Relaxed structures: C2/c BiO2(100) on R-3c LaAlO3(01-12)

1 cell of BiO2(100) on 1 of LaAlO3(01-12), with [010] along [01-1-1]; the film is strained by +3.4% and −3.8% in the plane and +0.1% along its normal. The learned potential PET-MAD placed the film on the substrate, for up to three pairs of terminations. DFT then relaxed up to 6 Å on each side of the interface, with the rest of the substrate held and the rest of the film rigid, and the same atoms of each slab alone.

The interface (10 Al, 16 Bi, 10 La and 62 O atoms), relaxed in r2SCAN+rVV10:
98
Lattice="5.3394 0 0 0 5.3496 0 0 0 56" pbc="T T F"
O 5.307 0.325 7.091
La 5.307 2.429 7.364
O 1.272 3.896 8.884
O 3.967 3.921 8.874
Al 5.299 5.266 8.884
O 1.316 1.389 9.125
O 3.975 1.41 9.127
Al 2.634 2.71 9.208
La 2.624 0.03 10.824
La 5.296 2.684 10.949
O 5.309 5.194 10.855
O 2.642 2.849 10.977
O 3.899 1.262 12.697
O 1.229 1.413 12.697
Al 5.309 0 12.803
Al 2.639 2.675 12.803
O 4.049 3.937 12.909
O 1.38 4.087 12.909
La 2.644 0 14.693
O 5.314 0.15 14.693
O 2.644 2.524 14.693
La 5.314 2.675 14.693
O 1.239 3.937 16.476
O 3.909 4.087 16.476
Al 5.319 0 16.582
Al 2.649 2.675 16.582
O 1.39 1.262 16.688
O 4.06 1.413 16.688
La 2.654 0 18.472
La 5.324 2.675 18.472
O 2.654 2.825 18.472
O 5.324 5.199 18.472
O 3.919 1.262 20.255
O 1.249 1.413 20.255
Al 5.329 0.005 20.369
Al 2.657 2.67 20.371
O 4.06 3.944 20.488
O 1.39 4.08 20.479
La 2.663 0.002 22.257
O 0.01 0.188 22.267
O 2.651 2.484 22.265
La 0 2.677 22.258
O 1.273 3.952 24.004
O 3.933 4.069 23.954
Al 2.675 2.686 24.172
Al 0.024 5.33 24.158
O 1.365 1.307 24.334
O 4.029 1.371 24.304
O 5.139 5.039 26.029
Bi 2.934 5.298 25.967
La 0.137 2.64 26.092
O 2.732 3.026 26.097
O 4.033 1.347 27.655
O 1.426 1.1 27.915
O 0.848 3.64 28.265
Bi 2.661 2.499 28.875
Bi 5.282 0.075 28.962
O 3.481 4.348 29.267
O 4.234 1.516 30.177
O 1.706 2.093 30.699
O 0.802 4.813 30.756
Bi 2.522 0.289 31.865
Bi 0.017 2.967 31.862
O 0.822 1.153 32.975
O 1.717 3.827 32.975
O 3.577 1.695 33.931
O 4.303 4.373 33.929
Bi 5.275 0.68 34.799
Bi 2.606 3.358 34.795
O 0.909 2.341 35.66
O 1.634 5.015 35.666
O 4.382 0.207 36.616
O 3.499 2.883 36.612
Bi 2.687 1.08 37.728
Bi 5.192 3.752 37.73
O 4.386 1.94 38.84
O 3.492 4.616 38.841
O 1.633 2.486 39.795
O 0.907 5.157 39.797
Bi 5.276 1.471 40.661
Bi 2.606 4.143 40.665
O 3.579 0.454 41.526
O 4.304 3.128 41.532
O 0.83 0.996 42.477
O 1.712 3.67 42.482
Bi 2.522 1.865 43.596
Bi 0.017 4.542 43.593
O 1.733 0.022 44.708
O 0.788 2.687 44.716
O 4.293 0.52 45.592
O 3.502 3.154 45.651
Bi 5.212 2.186 46.501
Bi 2.642 4.86 46.511
O 0.809 3.928 47.24
O 1.492 1.052 47.407
O 3.518 4.443 48.318
O 4.479 1.712 48.352
Bi 0.06 5.232 48.867

The strained slab of C2/c BiO2(100) alone (16 Bi and 32 O atoms), relaxed in r2SCAN+rVV10:
48
Lattice="5.3394 0 0 0 5.3496 0 0 0 35.84" pbc="T T F"
Bi 2.474 4.905 6.805
O 3.399 3.079 7.307
O 4.335 0.361 7.357
O 1.056 3.751 8.255
O 1.701 0.879 8.402
Bi 2.671 2.594 9.15
Bi 5.231 5.282 9.145
O 4.362 1.625 10.017
O 3.583 4.265 10.049
O 1.738 2.109 10.933
O 0.801 4.78 10.95
Bi 2.519 0.263 12.056
Bi 0.015 2.941 12.053
O 0.82 1.127 13.167
O 1.714 3.801 13.166
O 3.574 1.669 14.123
O 4.3 4.347 14.121
Bi 5.272 0.654 14.991
Bi 2.603 3.332 14.987
O 0.907 2.315 15.852
O 1.631 4.989 15.858
O 4.379 0.181 16.808
O 3.497 2.857 16.803
Bi 2.684 1.054 17.919
Bi 5.189 3.726 17.922
O 4.384 1.914 19.032
O 3.489 4.59 19.033
O 1.631 2.459 19.987
O 0.904 5.131 19.988
Bi 5.273 1.445 20.852
Bi 2.603 4.117 20.856
O 3.576 0.428 21.717
O 4.301 3.102 21.724
O 0.827 0.97 22.669
O 1.709 3.644 22.674
Bi 2.519 1.839 23.788
Bi 0.015 4.516 23.785
O 0.786 2.661 24.908
O 1.731 5.346 24.9
O 4.29 0.494 25.784
O 3.499 3.128 25.843
Bi 5.209 2.16 26.692
Bi 2.639 4.834 26.703
O 0.807 3.902 27.431
O 1.489 1.026 27.599
O 4.476 1.686 28.543
O 3.516 4.417 28.51
Bi 0.058 5.206 29.058
